Relaxed structures: Fm-3m Na2Te(111) on Fm-3m Rb2Te(111)

4 cells of Na2Te(111) on 3 of Rb2Te(111), with [1-10] along [1-21]; the film is strained by +1.8% and +1.8% in the plane and −1.0% along its normal. The learned potential PET-MAD placed the film on the substrate, for up to three pairs of terminations. DFT then relaxed up to 6 Å on each side of the interface, with the rest of the substrate held and the rest of the film rigid, and the same atoms of each slab alone.

The interface (40 Na, 24 Rb and 32 Te atoms), relaxed in r2SCAN+rVV10:
96
Lattice="0 10.3962 0 -9.0034 -5.1981 0 0 0 50.4" pbc="T T F"
Rb -3.003 -1.728 6.514
Rb -6.004 3.47 6.514
Rb -0.002 3.47 6.514
Te -6.004 0.004 7.695
Te -0.002 0.004 7.695
Te -3.003 5.203 7.695
Rb -5.998 -3.458 8.962
Rb -8.999 1.74 8.962
Rb -2.997 1.74 8.962
Rb -6.002 0 11.397
Rb 0 0 11.397
Rb -3.001 5.198 11.397
Te -6.002 -3.465 12.623
Te -3.001 1.733 12.623
Te 0 6.931 12.623
Rb -3.001 -1.733 13.848
Rb -6.002 3.465 13.848
Rb 0 3.465 13.848
Rb -6.002 -3.465 16.298
Rb -3.001 1.733 16.298
Rb 0 6.931 16.298
Te -3.001 -1.733 17.523
Te -6.002 3.465 17.523
Te 0 3.465 17.523
Rb -6.002 0 18.749
Rb 0 0 18.749
Rb -3.001 5.198 18.749
Rb -8.913 -1.825 21.213
Rb -3.148 -1.761 21.215
Rb -5.969 3.603 21.214
Te -0.129 -0.026 22.365
Te -5.983 0.124 22.374
Te -2.929 5.117 22.372
Rb -0.013 6.934 22.941
Rb -3.005 1.733 23.603
Rb -6.026 -3.455 24.058
Na -1.142 9.664 25.345
Na -6.111 1.378 25.354
Na -1.804 4.598 25.362
Te -0.024 6.954 26.514
Te -4.437 -0.924 26.617
Te 0 1.874 26.615
Te -4.642 4.312 26.618
Na -2.864 6.973 27.542
Na -7.634 -0.708 27.554
Na -3.029 1.747 27.608
Na -7.596 4.193 27.551
Na -6.022 -3.448 27.688
Na -4.486 -0.784 29.697
Na -0.112 1.764 29.697
Na -4.506 4.284 29.7
Na -0.036 6.949 29.684
Te -7.537 -0.846 30.678
Te -3.035 1.753 30.678
Te -7.537 4.352 30.678
Te -3.035 6.951 30.678
Na -6.037 -3.445 31.694
Na -1.535 -0.846 31.694
Na -6.037 1.753 31.694
Na -1.535 4.353 31.694
Na -7.534 -0.847 33.795
Na -3.032 1.752 33.795
Na -7.534 4.351 33.795
Na -3.032 6.95 33.795
Te -6.036 -3.445 34.808
Te -1.535 -0.846 34.808
Te -6.036 1.753 34.808
Te -1.535 4.352 34.808
Na -4.536 -0.846 35.823
Na -0.034 1.754 35.823
Na -4.536 4.353 35.823
Na -0.034 6.952 35.823
Na -6.033 -3.446 37.925
Na -1.532 -0.847 37.925
Na -6.033 1.752 37.925
Na -1.532 4.351 37.925
Te -4.536 -0.846 38.938
Te -0.034 1.753 38.938
Te -4.536 4.352 38.938
Te -0.034 6.951 38.938
Na -7.54 -0.849 39.955
Na -3.038 1.751 39.955
Na -7.54 4.35 39.955
Na -3.038 6.949 39.955
Na -4.529 -0.844 42.036
Na -0.028 1.755 42.036
Na -4.529 4.354 42.036
Na -0.028 6.953 42.036
Te -7.534 -0.845 43.096
Te -3.033 1.755 43.096
Te -7.534 4.354 43.096
Te -3.033 6.953 43.096
Na -6.036 -3.442 43.886
Na -1.534 -0.843 43.886
Na -6.036 1.756 43.886
Na -1.534 4.355 43.886

The strained slab of Fm-3m Na2Te(111) alone (40 Na and 20 Te atoms), relaxed in r2SCAN+rVV10:
60
Lattice="0 10.3962 0 -9.0034 -5.1981 0 0 0 32" pbc="T T F"
Na -6.036 -3.445 6.921
Na -1.535 -0.846 6.921
Na -6.036 1.753 6.921
Na -1.535 4.352 6.921
Te -4.533 -0.846 7.713
Te -0.032 1.753 7.713
Te -4.533 4.353 7.713
Te -0.032 6.952 7.713
Na -7.537 -0.848 8.772
Na -3.035 1.751 8.772
Na -7.537 4.35 8.772
Na -3.035 6.949 8.772
Na -4.537 -0.848 10.854
Na -0.035 1.751 10.854
Na -4.537 4.35 10.854
Na -0.035 6.949 10.854
Te -7.537 -0.846 11.871
Te -3.035 1.753 11.871
Te -7.537 4.352 11.871
Te -3.035 6.951 11.871
Na -6.037 -3.445 12.886
Na -1.535 -0.846 12.886
Na -6.037 1.753 12.886
Na -1.535 4.353 12.886
Na -7.534 -0.847 14.988
Na -3.032 1.752 14.988
Na -7.534 4.351 14.988
Na -3.032 6.95 14.988
Te -6.036 -3.445 16.001
Te -1.535 -0.846 16.001
Te -6.036 1.753 16.001
Te -1.535 4.352 16.001
Na -4.536 -0.846 17.016
Na -0.034 1.754 17.016
Na -4.536 4.353 17.016
Na -0.034 6.952 17.016
Na -6.033 -3.446 19.117
Na -1.532 -0.847 19.117
Na -6.033 1.752 19.117
Na -1.532 4.351 19.117
Te -4.536 -0.846 20.131
Te -0.034 1.753 20.131
Te -4.536 4.352 20.131
Te -0.034 6.951 20.131
Na -7.54 -0.849 21.148
Na -3.038 1.751 21.148
Na -7.54 4.35 21.148
Na -3.038 6.949 21.148
Na -4.529 -0.844 23.228
Na -0.028 1.755 23.228
Na -4.529 4.354 23.228
Na -0.028 6.953 23.228
Te -7.534 -0.845 24.289
Te -3.033 1.755 24.289
Te -7.534 4.354 24.289
Te -3.033 6.953 24.289
Na -6.036 -3.442 25.079
Na -1.534 -0.843 25.079
Na -6.036 1.756 25.079
Na -1.534 4.355 25.079
